Relaxed crystal structures

AgHg2InTe4 (I-42m), relaxed in HSEsol:
{"group": "I-42m", "cell": {"a": 6.457, "c": 12.814}, "sites": [["Ag", "2a", 0, 0, 0], ["Hg", "4d", 0, 0.5, 0.25], ["In", "2b", 0, 0, 0.5], ["Te", "8i", 0.2517, 0.2517, 0.3772]]}

AgMg2InTe4 (P-42m), relaxed in HSEsol:
{"group": "P-42m", "cell": {"a": 6.447, "c": 6.337}, "sites": [["Ag", "1a", 0, 0, 0], ["In", "1d", 0.5, 0.5, 0], ["Mg", "2f", 0.5, 0, 0.5], ["Te", "4n", 0.2482, 0.2482, 0.2492]]}

LiAgIn2Te4 (I-42m), relaxed in HSEsol:
{"group": "I-42m", "cell": {"a": 6.295, "c": 13.022}, "sites": [["Ag", "2a", 0, 0, 0], ["In", "4d", 0, 0.5, 0.25], ["Li", "2b", 0, 0, 0.5], ["Te", "8i", 0.2461, 0.2461, 0.3787]]}

AgHg2InTe4 (I-4), relaxed in HSEsol:
{"group": "I-4", "cell": {"a": 6.434, "c": 12.9}, "sites": [["Hg", "2a", 0, 0, 0], ["In", "2b", 0, 0, 0.5], ["Ag", "2c", 0, 0.5, 0.25], ["Hg", "2d", 0, 0.5, 0.75], ["Te", "8g", 0.245, 0.2517, 0.3734]]}
